Relaxed surfaces of MoBeN2 (P63mc)

Miller indices refer to the conventional cell with roughly a = 2.9 Å, c = 9.9 Å. A slab's termination, or an adsorbate's site, needn't be the most stable one. Unless it was free, the lattice is the bulk crystal's, which may come from another functional.

A (0001) slab (8 Be, 8 Mo and 16 N atoms), relaxed in r2SCAN with the first 20 atoms held:
32
Lattice="2.8422 0 0 0 4.9228 0 0 0 34.6769" pbc="T T F"
Be 0 1.641 12.314
Be 1.421 4.102 12.314
N 1.421 0.82 13.091
N 0 3.282 13.091
Mo 0 0 14.486
Mo 1.421 2.461 14.486
N 1.421 0.82 15.721
N 0 3.282 15.721
Be 1.421 0.82 17.338
Be 0 3.282 17.338
N 0 1.641 18.115
N 1.421 4.102 18.115
Mo 0 0 19.51
Mo 1.421 2.461 19.51
N 0 1.641 20.745
N 1.421 4.102 20.745
Be 0 1.641 22.363
Be 1.421 4.102 22.363
N 1.421 0.82 23.139
N 0 3.282 23.139
Be 1.421 0.76 7.642
N 0 1.536 8.087
N 1.421 4.174 8.257
Mo 1.421 2.496 9.419
Mo 0 4.907 9.56
N 0 1.681 10.68
N 1.421 4.067 10.728
Mo 0 4.911 24.484
Mo 1.421 2.478 24.645
N 1.421 0.721 25.92
N 0 3.368 25.859
Be 0 4.839 26.666

A (10-10) slab (10 Be, 10 Mo and 20 N atoms), relaxed in r2SCAN:
40
Lattice="2.8422 0 0 0 10.0484 0 0 0 26.8871" pbc="T T F"
Mo 0 1.406 7.356
N 1.421 2.694 8.022
N 1.421 0.111 8.149
Be 1.421 4.252 8.5
Be 0 9.289 8.769
N 0 7.698 8.925
N 0 5.007 8.999
Mo 1.421 6.541 9.679
Mo 1.421 1.473 9.767
N 0 0.099 10.596
N 0 2.681 10.592
Be 0 4.331 10.585
N 1.421 5.098 11.393
N 1.421 7.708 11.355
Be 1.421 9.335 11.367
Mo 0 1.467 12.237
Mo 0 6.479 12.186
N 1.421 0.07 13.038
Be 1.421 4.319 13.033
N 1.421 2.696 13.059
N 0 5.094 13.849
N 0 7.721 13.828
Be 0 9.343 13.854
Mo 1.421 6.492 14.65
Mo 1.421 1.455 14.701
N 0 0.074 15.494
N 0 2.684 15.532
Be 0 4.311 15.52
N 1.421 5.123 16.291
N 1.421 7.705 16.295
Be 1.421 9.355 16.302
Mo 0 6.497 17.12
Mo 0 1.517 17.208
N 1.421 10.031 17.888
N 1.421 2.674 17.962
Be 1.421 4.264 18.118
Be 0 9.276 18.388
N 0 5.136 18.738
N 0 7.718 18.866
Mo 1.421 6.431 19.531

A (0001) slab (4 Be, 4 Mo and 8 N atoms), relaxed in r2SCAN with the first 8 atoms held:
16
Lattice="2.8422 0 0 -1.4211 2.4614 0 0 0 33.0592" pbc="T T F"
Be 0 1.641 12.314
N 1.421 0.82 13.091
Mo 0 0 14.486
N 1.421 0.82 15.721
Be 1.421 0.82 17.338
N 0 1.641 18.115
Mo 0 0 19.51
N 0 1.641 20.745
Be 1.421 0.82 7.446
N 0 1.641 7.762
Mo 0 0 9.442
N 0 1.641 10.688
Be 0 1.641 22.375
N 1.421 0.82 23.138
Mo 0 0 24.584
N 1.421 0.82 25.704

A (10-11) slab (10 Be, 10 Mo and 20 N atoms), relaxed in r2SCAN with the first 13 atoms held:
40
Lattice="2.8422 0 0 1.4211 10.3455 0 0 0 26.6002" pbc="T T F"
Be 2.842 3.403 11.156
Mo 2.842 0.242 12.071
N 1.421 3.962 12.138
N 2.842 9.037 12.536
N 1.421 6.517 12.764
Be 1.421 8.088 13.149
N 1.421 1.246 13.162
Mo 2.842 5.122 13.267
Be 1.421 2.818 13.547
N 2.842 3.377 14.529
Mo 2.842 10.002 14.462
N 1.421 8.452 14.927
N 2.842 5.931 15.155
Mo 2.842 1.372 7.311
N 2.842 10.244 7.749
N 1.421 7.627 7.925
Be 1.421 9.251 8.1
N 1.421 2.457 8.283
Mo 2.842 6.426 8.54
Be 1.421 3.979 8.9
Mo 1.421 0.837 9.662
N 2.842 4.553 9.706
N 1.421 9.649 10.147
N 2.842 7.114 10.381
N 2.842 1.824 10.745
Be 2.842 8.706 10.743
Mo 1.421 5.698 10.886
N 2.842 0.611 15.578
Mo 1.421 4.561 15.638
Be 2.842 7.528 15.562
Be 2.842 2.183 15.928
N 1.421 2.813 16.751
Mo 1.421 9.448 16.981
N 2.842 7.769 17.259
Be 1.421 6.854 17.595
N 1.421 5.195 17.738
N 1.421 0.046 18.012
Mo 2.842 3.698 17.971
Be 1.421 1.48 18.865
N 2.842 2.317 19.177

A (20-21) slab (18 Be, 18 Mo and 36 N atoms), relaxed in r2SCAN with the first 27 atoms held:
72
Lattice="2.8422 0 0 1.4211 20.2471 0 0 0 26.4226" pbc="T T F"
Be 2.842 19.037 11.098
N 2.842 9.635 11.6
Mo 1.421 16.106 11.566
N 1.421 4.548 11.803
N 2.842 12.245 11.919
N 1.421 7.158 12.123
Be 2.842 13.851 12.116
Mo 2.842 0.846 12.176
Be 1.421 8.764 12.32
Mo 2.842 5.833 12.787
N 2.842 19.608 12.821
N 1.421 14.522 13.025
N 1.421 1.972 13.141
Be 1.421 3.578 13.338
N 1.421 17.132 13.344
Mo 2.842 10.82 13.398
Be 1.421 18.738 13.541
N 1.421 9.335 14.043
Mo 2.842 15.807 14.009
N 2.842 4.249 14.246
N 1.421 11.946 14.362
Mo 1.421 0.547 14.619
N 2.842 6.859 14.566
Be 1.421 13.552 14.559
Be 2.842 8.465 14.763
Mo 1.421 5.533 15.23
N 1.421 19.309 15.264
Mo 2.842 1.383 7.324
N 2.842 20.215 7.923
N 1.421 2.568 8.157
Be 1.421 19.265 8.344
N 1.421 17.641 8.385
Mo 2.842 11.369 8.567
Be 1.421 4.063 8.837
Mo 2.842 16.522 9.149
N 1.421 9.989 9.192
N 2.842 4.754 9.424
N 1.421 12.575 9.383
Mo 1.421 1.126 9.725
N 2.842 7.438 9.699
Be 2.842 9.042 9.771
Be 1.421 14.159 9.803
Mo 1.421 6.198 10.304
N 1.421 19.92 10.399
N 2.842 14.822 10.545
N 2.842 2.237 10.687
Be 2.842 3.884 10.914
N 2.842 17.436 10.892
Mo 1.421 11.134 10.958
N 2.842 14.256 15.454
N 2.842 1.639 15.6
Be 2.842 3.239 15.779
N 2.842 16.82 15.779
Mo 1.421 10.536 15.907
Be 2.842 18.478 15.981
N 2.842 8.925 16.417
Mo 1.421 15.519 16.446
N 1.421 3.937 16.544
N 2.842 11.603 16.787
Be 1.421 8.048 16.863
Mo 2.842 0.343 17.171
N 1.421 6.431 17.232
Be 2.842 13.162 17.151
Mo 2.842 4.974 17.644
N 2.842 18.958 17.64
N 1.421 13.966 17.879
Be 1.421 18.149 18.041
N 1.421 1.392 18.098
N 1.421 16.527 18.318
Be 1.421 2.906 18.793
Mo 2.842 15.164 18.82
N 2.842 3.766 19.023
